Relaxed structures: I4/mmm Ba2ZrO4(001) on F-43m AlAs(110)

4 cells of Ba2ZrO4(001) on 3 of AlAs(110), with [1-10] along [001]; the film is strained by +1.6% and −4.2% in the plane and +1.2% along its normal. The learned potential PET-MAD placed the film on the substrate, for up to three pairs of terminations. DFT then relaxed up to 6 Å on each side of the interface, with the rest of the substrate held and the rest of the film rigid, and the same atoms of each slab alone.

The interface (27 Al, 27 As, 24 Ba, 48 O and 12 Zr atoms), relaxed in r2SCAN+rVV10:
138
Lattice="0 5.6672 0 -12.0219 0 0 0 0 50.4" pbc="T T F"
As -10.022 4.08 6.662
As -6.015 4.08 6.662
As -2.008 4.08 6.662
Al -8.018 5.238 7.341
Al -4.011 5.238 7.341
Al -0.003 5.238 7.341
Al -10.018 2.849 8.784
Al -6.01 2.849 8.784
Al -2.003 2.849 8.784
As -8.015 1.425 8.897
As -4.008 1.425 8.897
As -0.001 1.425 8.897
As -10.017 4.222 10.861
As -6.01 4.222 10.861
As -2.003 4.222 10.861
Al -12.02 5.653 10.9
Al -8.013 5.653 10.9
Al -4.006 5.653 10.9
As -8.015 1.417 12.883
As -4.007 1.417 12.883
As 0 1.417 12.883
Al -10.018 2.834 12.883
Al -6.011 2.834 12.883
Al -2.004 2.834 12.883
Al -8.015 0 14.887
Al -4.007 0 14.887
Al 0 0 14.887
As -10.018 4.25 14.887
As -6.011 4.25 14.887
As -2.004 4.25 14.887
As -8.015 1.417 16.89
As -4.007 1.417 16.89
As 0 1.417 16.89
Al -10.018 2.834 16.89
Al -6.011 2.834 16.89
Al -2.004 2.834 16.89
Al -11.999 5.636 18.84
As -9.992 4.227 18.917
As -6.033 4.234 18.903
As -2.001 4.239 18.89
Al -4.022 5.643 18.856
Al -8.015 0.033 18.956
As -4.032 1.448 20.838
As -11.978 1.454 20.805
Al -6.076 2.839 20.943
Al -1.995 2.801 20.892
Al -9.935 2.842 20.973
As -8.009 1.343 21.07
Al -11.98 5.216 22.235
Al -4.032 5.233 22.324
As -5.984 4.076 23.022
As -1.98 4.134 22.96
As -10.059 4.105 23.066
Al -8.021 5.536 23.164
O -8.004 0.364 24.824
Ba -8.426 2.682 25.798
Ba -11.937 5.512 25.911
O -0.082 2.522 25.993
Ba -2.743 2.712 25.968
Ba -5.586 5.568 26
O -5.551 2.561 26.102
O -2.697 5.643 26.103
O -10.102 1.275 27.738
O -10.168 4.154 27.655
Zr -11.668 2.676 27.927
O -7.243 4.131 27.865
O -7.226 1.234 28.024
Zr -5.69 2.694 28.089
O -1.153 4.111 28.13
Zr -2.67 5.542 28.133
O -4.198 4.123 28.189
Zr -8.722 5.514 28.186
O -1.128 1.249 28.282
O -4.178 1.294 28.31
Ba -8.707 2.671 30.086
Ba -2.622 2.701 30.086
Ba -11.766 5.503 30.093
Ba -5.615 5.522 30.111
O -11.443 2.714 30.154
O -8.83 5.473 30.163
O -5.917 2.741 30.257
O -2.658 5.467 30.316
O -8.689 2.68 32.742
O -2.678 2.68 32.742
O -11.695 5.514 32.742
O -5.684 5.514 32.742
Ba -11.694 2.682 32.862
Ba -5.683 2.682 32.862
Ba -8.688 5.516 32.862
Ba -2.678 5.516 32.862
O -10.19 1.263 34.878
O -7.187 1.265 34.874
O -4.179 1.263 34.878
O -1.176 1.265 34.874
Zr -8.689 2.681 34.876
Zr -2.678 2.681 34.876
O -10.193 4.098 34.874
O -7.185 4.096 34.878
O -4.182 4.098 34.874
O -1.174 4.096 34.878
Zr -11.695 5.515 34.876
Zr -5.684 5.515 34.876
Ba -11.693 2.683 36.89
Ba -5.682 2.683 36.89
Ba -8.688 5.516 36.89
Ba -2.677 5.516 36.89
O -8.689 2.682 37.011
O -2.678 2.682 37.011
O -11.695 5.515 37.011
O -5.684 5.515 37.011
O -11.697 2.684 39.512
O -5.686 2.684 39.512
O -8.692 5.518 39.512
O -2.681 5.518 39.512
Ba -8.691 2.684 39.639
Ba -2.679 2.684 39.639
Ba -11.696 5.518 39.639
Ba -5.685 5.518 39.639
O -10.199 1.261 41.668
O -7.188 1.264 41.67
O -4.188 1.261 41.668
O -1.177 1.264 41.67
Zr -11.695 2.682 41.673
Zr -5.684 2.682 41.673
O -10.193 4.098 41.67
O -7.194 4.095 41.668
O -4.182 4.098 41.67
O -1.183 4.095 41.668
Zr -8.69 5.516 41.673
Zr -2.679 5.516 41.673
Ba -8.681 2.686 43.657
Ba -2.67 2.686 43.657
Ba -11.686 5.52 43.657
Ba -5.675 5.52 43.657
O -11.701 2.68 43.754
O -5.69 2.68 43.754
O -8.695 5.514 43.754
O -2.684 5.514 43.754

The strained slab of I4/mmm Ba2ZrO4(001) alone (24 Ba, 48 O and 12 Zr atoms), relaxed in r2SCAN+rVV10:
84
Lattice="0 5.6672 0 -12.0219 0 0 0 0 32" pbc="T T F"
O -11.85 2.663 7.114
O -5.845 2.662 7.113
O -8.516 5.498 7.115
O -2.499 5.497 7.112
Ba -8.61 2.689 7.175
Ba -2.594 2.688 7.172
Ba -11.758 5.523 7.174
Ba -5.753 5.523 7.173
O -10.007 1.439 9.114
O -3.996 1.439 9.108
O -10.36 4.272 9.112
O -4.35 4.273 9.108
Zr -11.685 2.674 9.19
Zr -5.674 2.675 9.187
Zr -8.682 5.508 9.191
Zr -2.671 5.508 9.187
O -7.004 1.078 9.263
O -0.993 1.077 9.262
O -7.352 3.912 9.262
O -1.342 3.91 9.262
Ba -8.704 2.66 11.246
Ba -2.694 2.659 11.245
Ba -11.662 5.493 11.245
Ba -5.649 5.493 11.245
O -11.597 2.675 11.34
O -5.584 2.675 11.339
O -8.771 5.508 11.341
O -2.761 5.509 11.338
O -8.681 2.663 13.88
O -2.67 2.663 13.88
O -11.686 5.496 13.88
O -5.675 5.496 13.88
Ba -11.685 2.665 14.001
Ba -5.674 2.665 14.001
Ba -8.68 5.498 14.001
Ba -2.669 5.498 14.001
O -10.181 1.245 16.016
O -7.178 1.247 16.013
O -4.17 1.245 16.016
O -1.168 1.247 16.013
Zr -8.681 2.664 16.015
Zr -2.67 2.664 16.015
O -10.184 4.081 16.013
O -7.176 4.079 16.016
O -4.173 4.081 16.013
O -1.165 4.079 16.016
Zr -11.686 5.497 16.015
Zr -5.675 5.497 16.015
Ba -11.685 2.665 18.028
Ba -5.674 2.665 18.028
Ba -8.679 5.499 18.028
Ba -2.668 5.499 18.028
O -8.681 2.664 18.149
O -2.67 2.664 18.149
O -11.686 5.498 18.149
O -5.675 5.498 18.149
O -11.689 2.666 20.65
O -5.678 2.666 20.65
O -8.683 5.5 20.65
O -2.672 5.5 20.65
Ba -8.682 2.667 20.777
Ba -2.671 2.667 20.777
Ba -11.687 5.5 20.777
Ba -5.676 5.5 20.777
O -10.191 1.244 22.806
O -7.179 1.247 22.809
O -4.18 1.244 22.806
O -1.168 1.247 22.809
Zr -11.687 2.665 22.811
Zr -5.676 2.665 22.811
O -10.184 4.08 22.809
O -7.185 4.077 22.806
O -4.173 4.08 22.809
O -1.174 4.077 22.806
Zr -8.681 5.498 22.811
Zr -2.67 5.498 22.811
Ba -8.672 2.668 24.795
Ba -2.661 2.668 24.795
Ba -11.678 5.502 24.795
Ba -5.667 5.502 24.795
O -11.692 2.663 24.892
O -5.681 2.663 24.892
O -8.687 5.497 24.892
O -2.676 5.497 24.892
